Relaxed crystal structures

Ti2MoPb (P4/mmm), relaxed in LDA:
{"group": "P4/mmm", "cell": {"a": 3.313, "c": 6.171}, "sites": [["Ti", "2g", 0, 0, 0.2195], ["Mo", "1c", 0.5, 0.5, 0], ["Pb", "1d", 0.5, 0.5, 0.5]]}
